Relaxed crystal structures

GeSe2 (Fd-3m), relaxed in r2SCAN:
{"group": "Fd-3m", "origin": 2, "cell": {"a": 10.356}, "sites": [["Ge", "16c", 0, 0, 0], ["Se", "32e", 0.2481, 0.2481, 0.2481]]}
